Relaxed structures from a DFT study of the ligand transfer O* + SOCl2 → O-SOCl* + Cl*, which hands Cl to a top W atom (originally bonded to 5 O) on bare monoclinic WO3(001)

They can include metastable forms and reference structures, such as a clean host or a free molecule. Learned potentials proposed many of the starting structures, and made any amorphous part.

A slab (Cl2O97SW32), relaxed in r2SCAN+rVV10 with the first 64 atoms held:
132
Lattice="10.4162 0 0 -0.0416 10.4161 0 0 0 32.5" pbc="T T F"
O 4.424 1.112 6
O 9.318 1.441 6.007
O 9.612 6.32 6
O 4.089 6.649 6.007
W 4.149 1.048 7.661
W 9.277 1.123 7.662
O 8.126 4.812 7.746
O 2.88 4.854 7.699
W 4.048 6.331 7.662
W 9.336 6.256 7.661
O 2.897 10.02 7.746
O 8.067 10.062 7.699
O 2.665 2.281 7.782
O 5.561 5.127 7.781
O 7.852 7.489 7.782
O 0.332 10.335 7.781
O 7.856 2.3 8.171
O 0.109 2.528 8.24
O 5.28 2.561 8.194
O 0.368 5.108 8.168
O 2.628 7.508 8.171
O 5.297 7.737 8.24
O 0.051 7.769 8.194
O 5.555 10.316 8.168
W 1.564 3.659 8.407
W 6.673 3.763 8.408
W 6.751 8.867 8.407
W 1.444 8.971 8.408
O 9.296 0.739 9.964
O 3.805 1.02 9.976
O 4.067 5.947 9.964
O 8.992 6.228 9.976
O 1.916 3.687 10.095
O 6.723 4.072 10.104
O 7.103 8.895 10.095
O 1.494 9.28 10.104
W 4.215 0.994 11.665
W 9.344 1.102 11.664
O 0.459 2.131 11.727
O 5.624 2.179 11.666
O 8.207 2.538 11.728
O 0.05 4.708 11.725
W 9.402 6.202 11.665
W 4.115 6.31 11.664
O 5.646 7.339 11.727
O 0.395 7.387 11.666
O 2.979 7.746 11.728
O 5.237 9.916 11.725
O 3.039 2.491 12.233
O 5.211 4.751 12.222
O 2.626 5.152 12.223
O 8.226 7.699 12.233
O -0.018 9.959 12.222
O 7.813 10.36 12.223
W 1.601 3.622 12.293
W 6.707 3.693 12.293
O 7.883 5.107 12.284
W 6.788 8.83 12.293
W 1.478 8.902 12.293
O 2.654 10.315 12.284
O 4.554 1.029 13.857
O 9.432 1.367 13.868
O 9.741 6.237 13.857
O 4.203 6.575 13.868
O 6.738 3.254 13.977
O 1.202 3.588 13.988
O 1.508 8.46 13.976
O 6.391 8.795 13.988
W 9.461 0.918 15.549
W 4.153 0.984 15.549
O 3.066 4.716 15.548
W 4.232 6.127 15.549
O 8.25 9.926 15.549
O 2.72 2.124 15.605
O 8.322 4.674 15.621
O 5.741 5.085 15.623
W 9.344 6.193 15.558
O 7.917 7.341 15.622
O 3.096 9.875 15.601
O 0.512 10.291 15.62
O 7.967 2.086 16.11
O 5.291 2.49 16.119
O 0.491 5.122 16.121
O 2.741 7.293 16.114
O 0.073 7.699 16.133
O 5.675 10.333 16.111
O 0.132 2.44 16.185
W 6.816 3.511 16.177
W 1.542 3.614 16.174
O 5.322 7.649 16.181
W 1.595 8.723 16.177
W 6.727 8.826 16.179
O 9.434 0.538 17.72
O 3.838 0.912 17.744
O 4.217 5.756 17.732
O 9.04 6.135 17.765
O 1.984 3.582 17.856
O 6.86 3.87 17.878
O 7.133 8.816 17.871
O 1.673 9.115 17.872
W 4.199 0.939 19.431
W 9.496 0.858 19.414
W 4.274 6.062 19.429
W 9.428 6.147 19.455
O 0.443 7.322 19.484
O 0.479 2.041 19.621
O 5.639 2.077 19.6
O 0.172 4.678 19.561
O 5.666 7.256 19.648
O 8.313 2.32 19.66
O 3.094 7.533 19.684
O 5.332 9.907 19.673
O 8.284 7.56 20.047
O 0.132 9.898 20.041
O 3.093 2.328 20.07
W 1.624 3.558 20.15
O 5.357 4.687 20.062
O 2.803 5.024 20.093
O 8.034 4.969 20.097
W 1.66 8.702 20.144
O 7.991 10.239 20.097
W 6.896 3.498 20.163
W 6.819 8.768 20.167
O 2.822 10.182 20.165
O 6.858 3.187 21.824
O 1.295 3.515 21.805
O 9.938 6.096 21.77
O 1.538 8.354 21.799
O 6.548 8.707 21.837
S 9.392 6.958 22.822
Cl 7.674 6.023 23.457
Cl 0.166 6.603 24.445

A slab (Cl2O97SW32), relaxed in r2SCAN+rVV10 with the first 64 atoms held:
132
Lattice="10.4162 0 0 -0.0416 10.4161 0 0 0 32.5" pbc="T T F"
O 4.424 1.112 6
O 9.318 1.441 6.007
O 9.612 6.32 6
O 4.089 6.649 6.007
W 4.149 1.048 7.661
W 9.277 1.123 7.662
O 8.126 4.812 7.746
O 2.88 4.854 7.699
W 4.048 6.331 7.662
W 9.336 6.256 7.661
O 2.897 10.02 7.746
O 8.067 10.062 7.699
O 2.665 2.281 7.782
O 5.561 5.127 7.781
O 7.852 7.489 7.782
O 0.332 10.335 7.781
O 7.856 2.3 8.171
O 0.109 2.528 8.24
O 5.28 2.561 8.194
O 0.368 5.108 8.168
O 2.628 7.508 8.171
O 5.297 7.737 8.24
O 0.051 7.769 8.194
O 5.555 10.316 8.168
W 1.564 3.659 8.407
W 6.673 3.763 8.408
W 6.751 8.867 8.407
W 1.444 8.971 8.408
O 9.296 0.739 9.964
O 3.805 1.02 9.976
O 4.067 5.947 9.964
O 8.992 6.228 9.976
O 1.916 3.687 10.095
O 6.723 4.072 10.104
O 7.103 8.895 10.095
O 1.494 9.28 10.104
W 4.215 0.994 11.665
W 9.344 1.102 11.664
O 0.459 2.131 11.727
O 5.624 2.179 11.666
O 8.207 2.538 11.728
O 0.05 4.708 11.725
W 9.402 6.202 11.665
W 4.115 6.31 11.664
O 5.646 7.339 11.727
O 0.395 7.387 11.666
O 2.979 7.746 11.728
O 5.237 9.916 11.725
O 3.039 2.491 12.233
O 5.211 4.751 12.222
O 2.626 5.152 12.223
O 8.226 7.699 12.233
O -0.018 9.959 12.222
O 7.813 10.36 12.223
W 1.601 3.622 12.293
W 6.707 3.693 12.293
O 7.883 5.107 12.284
W 6.788 8.83 12.293
W 1.478 8.902 12.293
O 2.654 10.315 12.284
O 4.554 1.029 13.857
O 9.432 1.367 13.868
O 9.741 6.237 13.857
O 4.203 6.575 13.868
O 6.74 3.255 13.977
O 1.201 3.587 13.987
O 1.51 8.462 13.976
O 6.391 8.795 13.988
W 9.462 0.919 15.549
W 4.155 0.988 15.549
O 3.066 4.715 15.547
W 4.232 6.126 15.549
O 2.72 2.126 15.608
O 8.323 4.675 15.625
O 5.743 5.086 15.624
W 9.346 6.196 15.558
O 7.917 7.342 15.625
O 3.097 9.878 15.608
O 8.251 9.927 15.551
O 0.513 10.293 15.623
O 7.967 2.086 16.111
O 5.293 2.493 16.115
O 0.494 5.124 16.115
O 2.743 7.293 16.115
O 0.074 7.701 16.128
O 5.675 10.336 16.108
O 0.131 2.441 16.186
W 6.82 3.513 16.178
W 1.541 3.615 16.175
O 5.322 7.65 16.182
W 1.598 8.725 16.179
W 6.725 8.828 16.178
O 9.437 0.537 17.732
O 3.849 0.926 17.748
O 4.215 5.745 17.729
O 9.059 6.138 17.76
O 1.975 3.587 17.859
O 6.861 3.863 17.882
O 7.127 8.827 17.871
O 1.67 9.111 17.874
W 9.503 0.848 19.428
W 4.194 0.952 19.438
W 4.277 6.057 19.425
W 9.426 6.165 19.453
O 0.451 7.313 19.517
O 0.482 2.037 19.632
O 5.648 2.075 19.628
O 0.162 4.678 19.583
O 5.667 7.254 19.63
O 8.321 2.32 19.681
O 3.101 7.535 19.679
O 5.33 9.912 19.687
O 8.278 7.569 20.011
O 3.095 2.34 20.066
O 5.357 4.684 20.062
O 2.799 5.028 20.094
O 8.027 4.98 20.087
O 0.136 9.891 20.056
O 7.989 10.239 20.11
W 6.904 3.497 20.168
W 1.613 3.569 20.155
W 1.676 8.7 20.162
W 6.807 8.774 20.162
O 2.823 10.194 20.16
O 6.883 3.227 21.839
O 1.294 3.518 21.813
O 9.856 6.139 21.8
O 1.603 8.367 21.816
O 6.544 8.663 21.831
S 8.783 6.286 22.791
Cl 9.242 7.974 23.856
Cl 9.176 4.869 24.213

A slab (Cl2O97SW32), relaxed in r2SCAN+rVV10 with the first 64 atoms held:
132
Lattice="10.4162 0 0 -0.0416 10.4161 0 0 0 32.5" pbc="T T F"
O 4.424 1.112 6
O 9.318 1.441 6.007
O 9.612 6.32 6
O 4.089 6.649 6.007
W 4.149 1.048 7.661
W 9.277 1.123 7.662
O 8.126 4.812 7.746
O 2.88 4.854 7.699
W 4.048 6.331 7.662
W 9.336 6.256 7.661
O 2.897 10.02 7.746
O 8.067 10.062 7.699
O 2.665 2.281 7.782
O 5.561 5.127 7.781
O 7.852 7.489 7.782
O 0.332 10.335 7.781
O 7.856 2.3 8.171
O 0.109 2.528 8.24
O 5.28 2.561 8.194
O 0.368 5.108 8.168
O 2.628 7.508 8.171
O 5.297 7.737 8.24
O 0.051 7.769 8.194
O 5.555 10.316 8.168
W 1.564 3.659 8.407
W 6.673 3.763 8.408
W 6.751 8.867 8.407
W 1.444 8.971 8.408
O 9.296 0.739 9.964
O 3.805 1.02 9.976
O 4.067 5.947 9.964
O 8.992 6.228 9.976
O 1.916 3.687 10.095
O 6.723 4.072 10.104
O 7.103 8.895 10.095
O 1.494 9.28 10.104
W 4.215 0.994 11.665
W 9.344 1.102 11.664
O 0.459 2.131 11.727
O 5.624 2.179 11.666
O 8.207 2.538 11.728
O 0.05 4.708 11.725
W 9.402 6.202 11.665
W 4.115 6.31 11.664
O 5.646 7.339 11.727
O 0.395 7.387 11.666
O 2.979 7.746 11.728
O 5.237 9.916 11.725
O 3.039 2.491 12.233
O 5.211 4.751 12.222
O 2.626 5.152 12.223
O 8.226 7.699 12.233
O -0.018 9.959 12.222
O 7.813 10.36 12.223
W 1.601 3.622 12.293
W 6.707 3.693 12.293
O 7.883 5.107 12.284
W 6.788 8.83 12.293
W 1.478 8.902 12.293
O 2.654 10.315 12.284
O 4.554 1.029 13.857
O 9.432 1.367 13.868
O 9.741 6.237 13.857
O 4.203 6.575 13.868
O 6.742 3.252 13.976
O 1.198 3.591 13.987
O 1.512 8.457 13.975
O 6.386 8.797 13.987
W 9.465 0.913 15.548
W 4.149 0.992 15.548
O 3.062 4.717 15.546
W 4.236 6.123 15.548
O 8.245 9.927 15.545
O 2.717 2.13 15.593
O 8.322 4.675 15.625
O 5.743 5.081 15.616
W 9.34 6.201 15.557
O 7.913 7.344 15.614
O 3.095 9.878 15.604
O 0.512 10.287 15.612
O 7.97 2.084 16.117
O 5.294 2.491 16.117
O 0.486 5.121 16.125
O 2.745 7.29 16.12
O 0.075 7.698 16.129
O 5.667 10.335 16.116
O 0.133 2.436 16.185
W 6.824 3.509 16.178
W 1.537 3.617 16.171
O 5.322 7.646 16.182
W 1.602 8.72 16.177
W 6.72 8.832 16.176
O 9.448 0.511 17.721
O 3.815 0.94 17.74
O 4.23 5.733 17.728
O 9.031 6.153 17.766
O 1.983 3.579 17.854
O 6.866 3.872 17.88
O 7.131 8.825 17.866
O 1.672 9.114 17.87
W 9.512 0.833 19.415
W 4.175 0.968 19.427
W 4.287 6.048 19.424
O 0.171 4.684 19.536
W 9.405 6.193 19.458
O 0.444 7.318 19.504
O 0.482 2.034 19.612
O 5.636 2.084 19.594
O 8.319 2.301 19.646
O 5.661 7.261 19.632
O 3.098 7.52 19.666
O 5.33 9.928 19.657
O 8.257 7.56 20.019
O 3.079 2.336 20.071
W 1.589 3.586 20.124
O 5.379 4.688 20.067
O 8.059 4.948 20.116
O 2.811 5.015 20.088
O 0.147 9.887 20.055
O 7.998 10.229 20.106
W 6.911 3.479 20.153
W 1.685 8.692 20.159
W 6.785 8.793 20.162
O 2.833 10.182 20.159
O 6.888 3.163 21.817
O 1.23 3.557 21.783
O 9.926 6.159 21.772
O 1.616 8.351 21.81
O 6.496 8.718 21.825
S 9.363 5.224 22.754
Cl 7.62 6.101 23.408
Cl 0.102 5.483 24.419

A slab (Cl2O97SW32), relaxed in r2SCAN+rVV10 with the first 64 atoms held:
132
Lattice="10.4162 0 0 -0.0416 10.4161 0 0 0 32.5" pbc="T T F"
O 4.424 1.112 6
O 9.318 1.441 6.007
O 9.612 6.32 6
O 4.089 6.649 6.007
W 4.149 1.048 7.661
W 9.277 1.123 7.662
O 8.126 4.812 7.746
O 2.88 4.854 7.699
W 4.048 6.331 7.662
W 9.336 6.256 7.661
O 2.897 10.02 7.746
O 8.067 10.062 7.699
O 2.665 2.281 7.782
O 5.561 5.127 7.781
O 7.852 7.489 7.782
O 0.332 10.335 7.781
O 7.856 2.3 8.171
O 0.109 2.528 8.24
O 5.28 2.561 8.194
O 0.368 5.108 8.168
O 2.628 7.508 8.171
O 5.297 7.737 8.24
O 0.051 7.769 8.194
O 5.555 10.316 8.168
W 1.564 3.659 8.407
W 6.673 3.763 8.408
W 6.751 8.867 8.407
W 1.444 8.971 8.408
O 9.296 0.739 9.964
O 3.805 1.02 9.976
O 4.067 5.947 9.964
O 8.992 6.228 9.976
O 1.916 3.687 10.095
O 6.723 4.072 10.104
O 7.103 8.895 10.095
O 1.494 9.28 10.104
W 4.215 0.994 11.665
W 9.344 1.102 11.664
O 0.459 2.131 11.727
O 5.624 2.179 11.666
O 8.207 2.538 11.728
O 0.05 4.708 11.725
W 9.402 6.202 11.665
W 4.115 6.31 11.664
O 5.646 7.339 11.727
O 0.395 7.387 11.666
O 2.979 7.746 11.728
O 5.237 9.916 11.725
O 3.039 2.491 12.233
O 5.211 4.751 12.222
O 2.626 5.152 12.223
O 8.226 7.699 12.233
O -0.018 9.959 12.222
O 7.813 10.36 12.223
W 1.601 3.622 12.293
W 6.707 3.693 12.293
O 7.883 5.107 12.284
W 6.788 8.83 12.293
W 1.478 8.902 12.293
O 2.654 10.315 12.284
O 4.554 1.029 13.857
O 9.432 1.367 13.868
O 9.741 6.237 13.857
O 4.203 6.575 13.868
O 6.756 3.243 13.97
O 1.18 3.588 13.993
O 1.52 8.458 13.971
O 6.372 8.795 13.981
W 4.152 1.005 15.547
O 2.692 2.109 15.539
O 3.086 4.688 15.491
W 4.241 6.113 15.544
O 8.244 9.909 15.52
W 9.45 0.889 15.556
O 8.34 4.678 15.644
O 5.759 5.096 15.581
W 9.332 6.233 15.578
O 7.891 7.337 15.603
O 3.109 9.868 15.598
O 0.514 10.297 15.618
O 7.969 2.079 16.117
O 5.282 2.506 16.054
W 6.833 3.515 16.144
W 1.528 3.616 16.06
O 0.527 5.117 16.087
O 2.734 7.262 16.108
O 0.079 7.719 16.092
O 5.672 10.347 16.107
O 0.143 2.452 16.191
O 5.3 7.652 16.18
W 1.627 8.722 16.165
W 6.696 8.833 16.166
O 9.41 0.501 17.733
O 3.83 0.998 17.707
O 4.232 5.706 17.72
O 2.088 3.598 17.786
O 6.782 3.873 17.834
O 9.149 6.199 17.754
O 7.107 8.827 17.846
O 1.716 9.112 17.85
O 0.601 2.015 19.291
W 4.17 1.018 19.407
O 0.167 4.639 19.387
W 4.267 5.984 19.429
W 9.452 0.789 19.455
O 8.375 2.389 19.466
W 9.373 6.306 19.524
O 0.513 7.332 19.477
O 5.697 2.036 19.615
O 5.298 9.908 19.637
W 1.533 3.539 19.662
O 5.69 7.209 19.657
O 3.164 7.523 19.696
O 7.969 5.029 19.888
O 8.285 7.698 19.925
O 3.135 2.393 20.018
O 2.749 4.991 19.995
O 0.177 9.89 19.979
O 7.934 10.266 20.033
W 6.973 3.486 20.078
O 5.345 4.644 20.07
W 1.723 8.683 20.136
W 6.68 8.776 20.141
O 2.849 10.213 20.112
O 9.745 1.546 21.56
O 1.081 3.309 21.581
O 7.083 3.208 21.742
O 1.636 8.384 21.791
O 6.486 8.726 21.816
Cl 9.844 5.976 21.857
S 0.216 2.344 22.436
Cl 1.7 0.995 23.03

A slab (Cl2O97SW32), relaxed in r2SCAN+rVV10 with the first 64 atoms held:
132
Lattice="10.4162 0 0 -0.0416 10.4161 0 0 0 32.5" pbc="T T F"
O 4.424 1.112 6
O 9.318 1.441 6.007
O 9.612 6.32 6
O 4.089 6.649 6.007
W 4.149 1.048 7.661
W 9.277 1.123 7.662
O 8.126 4.812 7.746
O 2.88 4.854 7.699
W 4.048 6.331 7.662
W 9.336 6.256 7.661
O 2.897 10.02 7.746
O 8.067 10.062 7.699
O 2.665 2.281 7.782
O 5.561 5.127 7.781
O 7.852 7.489 7.782
O 0.332 10.335 7.781
O 7.856 2.3 8.171
O 0.109 2.528 8.24
O 5.28 2.561 8.194
O 0.368 5.108 8.168
O 2.628 7.508 8.171
O 5.297 7.737 8.24
O 0.051 7.769 8.194
O 5.555 10.316 8.168
W 1.564 3.659 8.407
W 6.673 3.763 8.408
W 6.751 8.867 8.407
W 1.444 8.971 8.408
O 9.296 0.739 9.964
O 3.805 1.02 9.976
O 4.067 5.947 9.964
O 8.992 6.228 9.976
O 1.916 3.687 10.095
O 6.723 4.072 10.104
O 7.103 8.895 10.095
O 1.494 9.28 10.104
W 4.215 0.994 11.665
W 9.344 1.102 11.664
O 0.459 2.131 11.727
O 5.624 2.179 11.666
O 8.207 2.538 11.728
O 0.05 4.708 11.725
W 9.402 6.202 11.665
W 4.115 6.31 11.664
O 5.646 7.339 11.727
O 0.395 7.387 11.666
O 2.979 7.746 11.728
O 5.237 9.916 11.725
O 3.039 2.491 12.233
O 5.211 4.751 12.222
O 2.626 5.152 12.223
O 8.226 7.699 12.233
O -0.018 9.959 12.222
O 7.813 10.36 12.223
W 1.601 3.622 12.293
W 6.707 3.693 12.293
O 7.883 5.107 12.284
W 6.788 8.83 12.293
W 1.478 8.902 12.293
O 2.654 10.315 12.284
O 4.554 1.029 13.857
O 9.432 1.367 13.868
O 9.741 6.237 13.857
O 4.203 6.575 13.868
O 6.751 3.242 13.969
O 1.186 3.591 13.995
O 1.514 8.456 13.97
O 6.37 8.794 13.981
W 4.144 0.994 15.544
O 2.691 2.111 15.541
O 3.093 4.69 15.507
W 4.244 6.118 15.547
O 8.243 9.911 15.498
W 9.448 0.89 15.556
O 8.337 4.672 15.642
O 5.762 5.095 15.58
W 9.326 6.221 15.577
O 7.892 7.335 15.604
O 3.101 9.864 15.589
O 0.512 10.296 15.626
O 7.965 2.079 16.115
O 5.275 2.501 16.06
W 6.818 3.509 16.146
W 1.531 3.615 16.066
O 0.529 5.116 16.085
O 2.735 7.263 16.096
O 0.075 7.712 16.097
O 5.667 10.347 16.104
O 0.143 2.455 16.188
O 5.311 7.655 16.187
W 1.616 8.713 16.166
W 6.705 8.84 16.16
O 9.403 0.506 17.718
O 3.798 0.974 17.702
O 4.247 5.737 17.719
O 2.082 3.6 17.799
O 6.762 3.868 17.837
O 9.144 6.18 17.752
O 7.147 8.867 17.833
O 1.717 9.082 17.855
O 0.594 2.018 19.266
W 9.563 0.871 19.419
W 4.127 0.967 19.403
O 0.157 4.619 19.395
W 4.378 6.081 19.415
O 8.343 2.379 19.468
W 9.323 6.253 19.528
O 0.51 7.285 19.491
O 5.752 7.252 19.539
O 5.646 2.044 19.634
O 5.312 9.915 19.589
W 1.606 3.63 19.692
O 3.171 7.495 19.765
O 7.941 5.01 19.879
O 8.295 7.694 19.91
O 3.099 2.356 20.012
O 2.76 4.991 19.998
O 0.165 9.874 19.964
W 6.925 3.44 20.08
O 5.33 4.676 20.108
W 1.668 8.63 20.144
W 6.786 8.897 20.122
O 2.835 10.167 20.101
O 7.974 10.313 20.094
O 9.753 1.567 21.576
O 1.102 3.31 21.574
O 7.055 3.182 21.745
O 1.57 8.372 21.805
O 6.491 8.732 21.776
Cl 9.81 5.954 21.864
S 0.236 2.356 22.443
Cl 1.718 0.997 23.021

A slab (Cl2O97SW32), relaxed in r2SCAN+rVV10 with the first 64 atoms held:
132
Lattice="10.4162 0 0 -0.0416 10.4161 0 0 0 32.5" pbc="T T F"
O 4.424 1.112 6
O 9.318 1.441 6.007
O 9.612 6.32 6
O 4.089 6.649 6.007
W 4.149 1.048 7.661
W 9.277 1.123 7.662
O 8.126 4.812 7.746
O 2.88 4.854 7.699
W 4.048 6.331 7.662
W 9.336 6.256 7.661
O 2.897 10.02 7.746
O 8.067 10.062 7.699
O 2.665 2.281 7.782
O 5.561 5.127 7.781
O 7.852 7.489 7.782
O 0.332 10.335 7.781
O 7.856 2.3 8.171
O 0.109 2.528 8.24
O 5.28 2.561 8.194
O 0.368 5.108 8.168
O 2.628 7.508 8.171
O 5.297 7.737 8.24
O 0.051 7.769 8.194
O 5.555 10.316 8.168
W 1.564 3.659 8.407
W 6.673 3.763 8.408
W 6.751 8.867 8.407
W 1.444 8.971 8.408
O 9.296 0.739 9.964
O 3.805 1.02 9.976
O 4.067 5.947 9.964
O 8.992 6.228 9.976
O 1.916 3.687 10.095
O 6.723 4.072 10.104
O 7.103 8.895 10.095
O 1.494 9.28 10.104
W 4.215 0.994 11.665
W 9.344 1.102 11.664
O 0.459 2.131 11.727
O 5.624 2.179 11.666
O 8.207 2.538 11.728
O 0.05 4.708 11.725
W 9.402 6.202 11.665
W 4.115 6.31 11.664
O 5.646 7.339 11.727
O 0.395 7.387 11.666
O 2.979 7.746 11.728
O 5.237 9.916 11.725
O 3.039 2.491 12.233
O 5.211 4.751 12.222
O 2.626 5.152 12.223
O 8.226 7.699 12.233
O -0.018 9.959 12.222
O 7.813 10.36 12.223
W 1.601 3.622 12.293
W 6.707 3.693 12.293
O 7.883 5.107 12.284
W 6.788 8.83 12.293
W 1.478 8.902 12.293
O 2.654 10.315 12.284
O 4.554 1.029 13.857
O 9.432 1.367 13.868
O 9.741 6.237 13.857
O 4.203 6.575 13.868
O 6.747 3.23 13.968
O 1.202 3.595 13.984
O 1.529 8.433 13.98
O 6.395 8.795 13.984
W 9.492 0.916 15.548
W 4.151 0.993 15.546
O 8.282 9.911 15.548
O 0.546 10.304 15.537
O 2.707 2.116 15.57
O 8.341 4.638 15.607
O 3.098 4.723 15.571
O 5.785 5.085 15.569
W 4.293 6.115 15.559
W 9.331 6.169 15.578
O 7.917 7.325 15.646
O 3.117 9.859 15.564
O 7.958 2.047 16.121
O 5.274 2.507 16.095
O 0.521 5.133 16.098
O 2.742 7.301 16.145
O 0.089 7.723 16.086
W 1.608 8.703 16.056
O 5.688 10.355 16.071
O 0.122 2.454 16.155
W 6.831 3.476 16.162
W 1.552 3.621 16.15
O 5.327 7.667 16.157
W 6.737 8.853 16.164
O 9.541 0.522 17.716
O 3.846 0.907 17.715
O 4.37 5.76 17.738
O 1.99 3.533 17.823
O 9.137 6.125 17.751
O 1.618 9.229 17.795
O 6.854 3.842 17.853
O 7.102 8.899 17.853
O 3.167 7.658 19.251
W 9.583 0.804 19.425
W 4.125 0.952 19.425
O 0.529 7.292 19.357
O 0.145 4.628 19.512
W 4.379 6.019 19.466
W 9.292 6.118 19.532
O 5.704 2.021 19.585
O 8.422 2.345 19.645
O 5.733 7.276 19.628
W 1.705 8.611 19.644
O 0.558 1.995 19.681
O 8.308 7.654 19.836
O 5.326 9.944 19.783
O 2.77 5.092 19.884
O 3.178 2.406 20.019
O 5.378 4.625 20.042
O 7.934 4.976 19.966
O 0.174 9.824 20.027
O 2.769 10.219 20.032
W 6.92 3.347 20.129
W 1.592 3.628 20.084
O 8.022 10.294 20.073
W 6.81 8.822 20.157
O 3.951 6.724 21.596
O 1.901 8.125 21.551
O 6.919 3.125 21.801
O 1.39 3.646 21.759
O 6.687 8.665 21.83
Cl 9.882 6.238 21.856
S 2.937 7.39 22.445
Cl 3.914 9.066 23.226

A slab (Cl2O97SW32), relaxed in r2SCAN+rVV10 with the first 64 atoms held:
132
Lattice="10.4162 0 0 -0.0416 10.4161 0 0 0 32.5" pbc="T T F"
O 4.424 1.112 6
O 9.318 1.441 6.007
O 9.612 6.32 6
O 4.089 6.649 6.007
W 4.149 1.048 7.661
W 9.277 1.123 7.662
O 8.126 4.812 7.746
O 2.88 4.854 7.699
W 4.048 6.331 7.662
W 9.336 6.256 7.661
O 2.897 10.02 7.746
O 8.067 10.062 7.699
O 2.665 2.281 7.782
O 5.561 5.127 7.781
O 7.852 7.489 7.782
O 0.332 10.335 7.781
O 7.856 2.3 8.171
O 0.109 2.528 8.24
O 5.28 2.561 8.194
O 0.368 5.108 8.168
O 2.628 7.508 8.171
O 5.297 7.737 8.24
O 0.051 7.769 8.194
O 5.555 10.316 8.168
W 1.564 3.659 8.407
W 6.673 3.763 8.408
W 6.751 8.867 8.407
W 1.444 8.971 8.408
O 9.296 0.739 9.964
O 3.805 1.02 9.976
O 4.067 5.947 9.964
O 8.992 6.228 9.976
O 1.916 3.687 10.095
O 6.723 4.072 10.104
O 7.103 8.895 10.095
O 1.494 9.28 10.104
W 4.215 0.994 11.665
W 9.344 1.102 11.664
O 0.459 2.131 11.727
O 5.624 2.179 11.666
O 8.207 2.538 11.728
O 0.05 4.708 11.725
W 9.402 6.202 11.665
W 4.115 6.31 11.664
O 5.646 7.339 11.727
O 0.395 7.387 11.666
O 2.979 7.746 11.728
O 5.237 9.916 11.725
O 3.039 2.491 12.233
O 5.211 4.751 12.222
O 2.626 5.152 12.223
O 8.226 7.699 12.233
O -0.018 9.959 12.222
O 7.813 10.36 12.223
W 1.601 3.622 12.293
W 6.707 3.693 12.293
O 7.883 5.107 12.284
W 6.788 8.83 12.293
W 1.478 8.902 12.293
O 2.654 10.315 12.284
O 4.554 1.029 13.857
O 9.432 1.367 13.868
O 9.741 6.237 13.857
O 4.203 6.575 13.868
O 6.764 3.249 13.971
O 1.228 3.638 14.001
O 1.534 8.461 13.973
O 6.416 8.827 13.987
W 4.161 1.026 15.55
O 2.692 2.126 15.543
W 9.499 0.93 15.551
O 5.784 5.118 15.573
W 4.299 6.167 15.568
W 9.341 6.242 15.583
O 7.904 7.345 15.645
O 3.128 9.887 15.616
O 8.294 9.915 15.613
O 0.543 10.322 15.586
O 3.121 4.721 15.702
O 8.358 4.679 15.66
O 0.084 2.516 16.047
O 7.948 2.06 16.115
O 5.271 2.547 16.054
W 1.539 3.636 16.073
O 0.544 5.143 16.115
O 2.754 7.291 16.145
O 0.088 7.734 16.082
O 5.313 7.731 16.082
O 5.704 10.398 16.096
W 6.85 3.513 16.154
W 1.637 8.732 16.166
W 6.735 8.894 16.185
O 9.608 0.687 17.745
O 3.879 0.998 17.724
O 1.834 3.337 17.824
O 6.83 3.856 17.849
O 4.535 5.988 17.763
O 9.17 6.208 17.786
O 1.665 9.164 17.844
O 7.038 8.861 17.889
W 4.161 1.054 19.434
O 2.708 5.1 19.411
W 9.559 0.901 19.463
O 0.109 4.644 19.519
W 4.378 6.138 19.488
O 0.523 7.345 19.504
O 5.72 2.065 19.649
O 8.421 2.444 19.624
W 9.339 6.334 19.558
O 3.189 7.659 19.593
W 1.602 3.705 19.739
O 5.309 9.971 19.78
O 0.55 2.09 19.916
O 7.926 5.099 19.927
O 5.746 7.307 19.904
O 8.311 7.781 19.917
O 3.17 2.488 19.98
O 5.324 4.657 20.025
O 0.154 9.924 20.037
O 7.995 10.385 20.042
W 6.944 3.519 20.124
W 1.72 8.7 20.114
O 2.805 10.304 20.095
W 6.77 8.929 20.245
O 3.544 5.941 21.64
O 1.814 4.108 21.653
O 7 3.285 21.796
O 1.699 8.383 21.771
Cl 9.807 6.103 21.913
O 6.683 8.909 21.928
S 2.754 5.039 22.504
Cl 4.124 3.592 23.13
